Relaxed point defects in BaTeS3 (Pnma)

Each is one defect in a periodic cell, named by the atoms that it adds and removes. Nearby atoms may have rearranged, and its site needn't be the most stable one. Unless it was free, the lattice is the bulk crystal's, which may come from another functional.

Sb in place of one Te atom (Ba12S36SbTe11, charge +1), loosely relaxed in r2SCAN:
60
Lattice="-7.5595 6.9629 0 0 0 11.0565 7.5595 13.9257 0" pbc="T T T"
S -4.779 5.113 0.649
S 2.796 5.162 0.617
S 2.68 12.097 0.656
Ba 1.822 8.731 0.976
Ba -5.696 8.805 1.029
Ba 1.78 15.719 0.985
S 6.699 13.968 1.554
S -0.943 3.385 1.797
S -0.897 7.047 1.765
S -0.963 10.353 1.785
S -0.927 13.995 1.762
S -0.985 17.305 1.79
Te -3.63 5.218 2.71
Te -3.638 12.18 2.707
Te 3.883 12.179 2.699
Te 0.141 19.156 2.76
Te 0.131 5.226 2.859
Te 0.104 12.167 2.866
S 2.813 7.044 3.741
S -4.751 7.045 3.754
S 2.873 10.347 3.797
S -4.692 10.361 3.793
S 2.79 14.004 3.752
S 2.892 17.31 3.812
Ba 5.586 15.573 4.449
Ba -1.986 8.689 4.592
Ba -1.968 15.605 4.565
S -1.043 5.333 4.902
S -1.046 12.198 4.949
S 6.585 12.352 4.853
S 0.831 1.954 6.05
S 0.949 8.738 6.131
S 0.952 15.78 6.117
Ba 1.949 19.08 6.373
Ba 1.811 5.281 6.489
Ba 1.894 12.151 6.463
S -2.799 6.717 7.259
S 4.678 10.484 7.258
S 4.614 13.747 7.337
S -2.851 13.788 7.297
S -2.413 3.346 7.359
S -3.313 10.423 7.445
Te -0.192 1.846 8.141
Te -0.146 8.748 8.225
Te -0.149 15.772 8.208
Te 3.6 8.657 8.326
Te 3.655 15.633 8.368
Sb -3.811 8.415 8.51
S -5.852 7.241 9.069
S 0.853 17.681 9.232
S 0.786 3.627 9.293
S 0.886 6.928 9.319
S 0.899 10.592 9.28
S 1 13.986 9.281
Ba 5.502 12.056 10.122
Ba -1.853 12.217 10.119
Ba -1.85 5.238 10.201
S 4.724 8.704 10.416
S 4.669 15.536 10.48
S -2.79 8.581 10.596

Sb in place of one Te atom (Ba12S36SbTe11, atomic moments summing to 0.7 μB), relaxed in r2SCAN:
60
Lattice="-7.5595 6.9629 0 0 0 11.0565 7.5595 13.9257 0" pbc="T T T"
S -4.749 5.197 0.618
S 2.814 5.208 0.613
S 2.802 12.18 0.628
Ba -5.71 8.717 0.974
Ba 1.839 8.711 0.96
Ba 1.831 15.662 0.955
S -0.919 3.409 1.748
S -0.912 7.055 1.771
S -0.917 10.364 1.763
S -0.931 14.008 1.761
S 6.65 14.014 1.755
S -0.922 17.325 1.77
Te -3.611 5.218 2.694
Te -3.615 12.171 2.694
Te 3.937 12.186 2.706
Te 0.162 5.222 2.824
Te 0.149 12.191 2.83
Te 0.156 19.154 2.828
S -4.703 7.037 3.759
S 2.867 7.04 3.753
S -4.7 10.347 3.756
S 2.863 10.355 3.764
S 2.866 14.017 3.77
S 2.88 17.312 3.755
Ba -1.961 8.704 4.602
Ba -1.948 15.663 4.575
Ba 5.634 15.672 4.565
S -0.963 5.21 4.908
S -0.987 12.19 4.911
S 6.596 12.219 4.913
S 0.966 8.696 6.145
S 0.96 15.646 6.145
S -6.542 8.701 6.171
Ba -5.607 5.204 6.474
Ba 1.952 5.227 6.47
Ba 1.926 12.192 6.478
S -2.87 3.562 7.312
S -2.903 6.844 7.258
S 4.685 10.545 7.288
S -2.912 10.558 7.272
S 4.701 13.834 7.284
S -2.873 13.86 7.312
Te -0.152 1.739 8.226
Te -0.172 8.694 8.22
Te -0.166 15.661 8.228
Sb -3.911 8.693 8.368
Te 3.604 8.728 8.359
Te 3.624 15.653 8.362
S 0.942 3.546 9.289
S -6.585 6.91 9.287
S 0.919 6.875 9.282
S 0.902 10.52 9.29
S 0.892 13.83 9.297
S 0.911 17.489 9.292
Ba -1.855 5.266 10.09
Ba -1.865 12.139 10.081
Ba 5.71 12.177 10.103
S 4.74 8.763 10.434
S 4.747 15.645 10.443
S -2.848 8.691 10.501

Sb in place of one Te atom (Ba24S72SbTe23, charge -1), relaxed in r2SCAN:
120
Lattice="-7.5595 0 11.0565 7.5595 0 11.0565 0 20.8886 0" pbc="T T T"
S -0.899 0.082 1.794
S -0.9 3.403 1.795
S -0.918 7.049 1.762
S -0.909 10.356 1.763
S -0.908 14.018 1.764
S -0.916 17.325 1.762
Te 0.162 12.186 2.825
Te 0.169 19.136 2.85
Te 0.167 5.238 2.85
Ba -1.961 1.743 4.563
Ba -1.931 8.687 4.562
Ba -1.93 15.686 4.562
S -0.947 5.252 4.936
S -0.969 12.187 4.902
S -0.945 19.124 4.936
S 0.918 1.742 6.121
S 0.967 8.738 6.14
S 0.968 15.635 6.14
Ba 2.011 5.133 6.505
Ba 1.927 12.188 6.485
Ba 2.012 19.242 6.505
S -2.894 3.573 7.28
S 4.808 3.59 7.269
S -2.889 6.876 7.285
S 4.685 6.881 7.316
S -2.881 10.535 7.284
S 4.693 10.547 7.274
S -2.88 13.839 7.284
S 4.694 13.828 7.274
S -2.889 17.498 7.286
S 4.687 17.493 7.317
S -2.894 20.802 7.28
S 4.809 20.784 7.269
Te -0.193 1.743 8.211
Te -0.16 8.706 8.215
Te -0.159 15.67 8.215
Te -3.978 1.743 8.342
Te -3.959 8.706 8.346
Te -3.958 15.667 8.346
Sb 3.641 1.743 8.363
Te 3.62 8.723 8.352
Te 3.621 15.652 8.354
S 0.846 3.591 9.276
S 0.913 6.878 9.277
S 0.89 10.542 9.294
S 0.89 13.833 9.293
S 0.915 17.497 9.277
S 0.848 20.786 9.276
Ba 5.709 5.087 10.065
Ba -1.867 5.222 10.085
Ba -1.86 12.188 10.092
Ba 5.703 12.187 10.09
Ba -1.864 19.154 10.086
Ba 5.71 19.284 10.065
S -2.835 1.744 10.418
S -2.822 8.712 10.421
S 4.744 8.756 10.434
S 4.746 15.619 10.435
S -2.822 15.664 10.421
S 4.852 1.744 10.484
S -4.756 5.243 11.68
S 2.822 5.23 11.661
S -4.755 12.187 11.676
S 2.801 12.187 11.682
S -4.755 19.133 11.68
S 2.824 19.139 11.661
Ba 1.906 1.747 11.928
Ba -5.733 1.743 12.002
Ba -5.721 8.682 12.01
Ba 1.845 8.7 11.999
Ba -5.72 15.692 12.01
Ba 1.846 15.675 12
S -0.901 0.094 12.802
S -0.904 3.393 12.8
S -0.921 7.061 12.788
S -0.91 10.355 12.814
S -0.91 14.019 12.816
S -0.92 17.313 12.787
Te 3.943 5.225 13.747
Te -3.617 12.187 13.75
Te 3.945 19.149 13.747
Te -3.61 5.223 13.752
Te 0.168 5.229 13.842
Te 3.941 12.187 13.756
Te 0.17 19.144 13.842
Te -3.609 19.153 13.751
Te 0.162 12.186 13.876
S -4.69 0.096 14.803
S 2.853 0.087 14.795
S -4.69 3.39 14.802
S 2.853 3.398 14.796
S -4.672 7.05 14.832
S 2.866 7.056 14.808
S -4.687 10.355 14.809
S 2.868 10.356 14.816
S -4.688 14.019 14.81
S 2.868 14.017 14.817
S -4.67 17.325 14.831
S 2.868 17.318 14.808
Ba -1.929 8.689 15.623
Ba -1.927 15.685 15.623
Ba -1.942 1.743 15.689
S -0.957 5.24 15.921
S -0.955 19.135 15.921
S -0.964 12.187 15.955
S 0.963 1.742 17.219
S 0.957 8.711 17.213
S 0.958 15.661 17.213
Ba 1.905 5.199 17.539
Ba 1.923 12.188 17.544
Ba 1.907 19.175 17.539
Te -0.198 1.742 19.298
Te -0.179 8.701 19.291
Te -0.177 15.672 19.291
S 0.895 6.866 20.339
S 0.897 17.507 20.34
S 0.944 3.559 20.354
S 0.906 10.531 20.351
S 0.906 13.842 20.352
S 0.943 20.814 20.353
